Relaxed crystal structures

KNa3FeH6 (R-3m), relaxed in r2SCAN:
{"group": "R-3m", "cell": {"a": 8.939, "c": 6.766}, "sites": [["K", "3a", 0, 0, 0], ["Na", "9e", 0.5, 0, 0], ["Fe", "3b", 0, 0, 0.5], ["H", "18h", 0.0874, 0.9126, 0.6404]]}

KNa2AlH6 (R3), relaxed in r2SCAN:
{"group": "R3", "cell": {"a": 5.592, "c": 13.533}, "sites": [["K", "3a", 0, 0, 0.25], ["Na", "3a", 0, 0, 0.5], ["Na", "3a", 0, 0, 0.7581], ["Al", "3a", 0, 0, -0.0008], ["H", "9b", 0.1971, 0.2918, 0.074], ["H", "9b", 0.8203, 0.7091, 0.9236]]}

KNaPtH6 (F-43m), relaxed in r2SCAN:
{"group": "F-43m", "cell": {"a": 7.757}, "sites": [["K", "4a", 0, 0, 0], ["Na", "4b", 0.5, 0.5, 0.5], ["Pt", "4c", 0.25, 0.25, 0.25], ["H", "24g", 0.0387, 0.25, 0.25]]}

KNaCa2H6 (Pmc21), relaxed in r2SCAN:
{"group": "Pmc2_1", "cell": {"a": 8.695, "b": 6.064, "c": 6.155}, "sites": [["K", "2a", 0, 0.7319, 0.03], ["Na", "2b", 0.5, 0.7332, 0.9637], ["Ca", "4c", 0.2606, 0.7509, 0.4937], ["H", "2a", 0, 0.8179, 0.4792], ["H", "2b", 0.5, 0.637, 0.5648], ["H", "4c", 0.2163, 0.451, 0.2913], ["H", "4c", 0.3103, 0.0685, 0.6769]]}

KNaSiH6 (F-43m), relaxed in r2SCAN:
{"group": "F-43m", "cell": {"a": 7.46}, "sites": [["Si", "4a", 0, 0, 0], ["K", "4c", 0.25, 0.25, 0.25], ["Na", "4d", 0.75, 0.75, 0.75], ["H", "24f", 0.2148, 0, 0]]}

KNa2RhH4 (I4/m), relaxed in r2SCAN:
{"group": "I4/m", "cell": {"a": 5.793, "c": 6.514}, "sites": [["Rh", "2a", 0, 0, 0], ["K", "2b", 0, 0, 0.5], ["Na", "4d", 0, 0.5, 0.25], ["H", "8h", 0.2473, 0.1471, 0]]}

K2Na2Mg3H10 (I4/mmm), relaxed in r2SCAN:
{"group": "I4/mmm", "cell": {"a": 3.921, "c": 27.892}, "sites": [["Mg", "2a", 0, 0, 0], ["Mg", "4e", 0, 0, 0.1454], ["K", "4e", 0, 0, 0.4281], ["Na", "4e", 0, 0, 0.294], ["H", "4c", 0, 0.5, 0], ["H", "4e", 0, 0, 0.0724], ["H", "8g", 0, 0.5, 0.1447], ["H", "4e", 0, 0, 0.2146]]}

K2Na2Mg3H10 (I4/mmm), relaxed in r2SCAN:
{"group": "I4/mmm", "cell": {"a": 4.139, "c": 25.418}, "sites": [["Mg", "2a", 0, 0, 0], ["Mg", "4e", 0, 0, 0.1519], ["K", "4e", 0, 0, 0.4216], ["Na", "4d", 0, 0.5, 0.25], ["H", "4c", 0, 0.5, 0], ["H", "4e", 0, 0, 0.0765], ["H", "8g", 0, 0.5, 0.1543], ["H", "4e", 0, 0, 0.2276]]}

K2Na2Ca3H10 (I4/mmm), relaxed in r2SCAN:
{"group": "I4/mmm", "cell": {"a": 4.515, "c": 28.283}, "sites": [["Ca", "2a", 0, 0, 0], ["Ca", "4e", 0, 0, 0.1554], ["K", "4e", 0, 0, 0.4198], ["Na", "4d", 0, 0.5, 0.25], ["H", "4c", 0, 0.5, 0], ["H", "4e", 0, 0, 0.078], ["H", "8g", 0, 0.5, 0.1582], ["H", "4e", 0, 0, 0.2356]]}

KNaCaH4 (P4/nmm), relaxed in r2SCAN:
{"group": "P4/nmm", "origin": 2, "cell": {"a": 4.524, "c": 12.142}, "sites": [["Na", "2a", 0.75, 0.25, 0], ["Ca", "2c", 0.25, 0.25, 0.2212], ["K", "2c", 0.25, 0.25, 0.6226], ["H", "2c", 0.25, 0.25, 0.034], ["H", "2c", 0.25, 0.25, 0.4046], ["H", "4f", 0.75, 0.25, 0.2116]]}

K2NaMgH5 (P4/nmm), relaxed in r2SCAN:
{"group": "P4/nmm", "origin": 2, "cell": {"a": 4.166, "c": 17.023}, "sites": [["Na", "2a", 0.75, 0.25, 0], ["Mg", "2c", 0.25, 0.25, 0.1466], ["K", "2c", 0.25, 0.25, 0.7498], ["K", "2c", 0.25, 0.25, 0.4185], ["H", "2c", 0.25, 0.25, 0.0332], ["H", "2c", 0.25, 0.25, 0.2593], ["H", "2c", 0.25, 0.25, 0.5825], ["H", "4f", 0.75, 0.25, 0.1419]]}
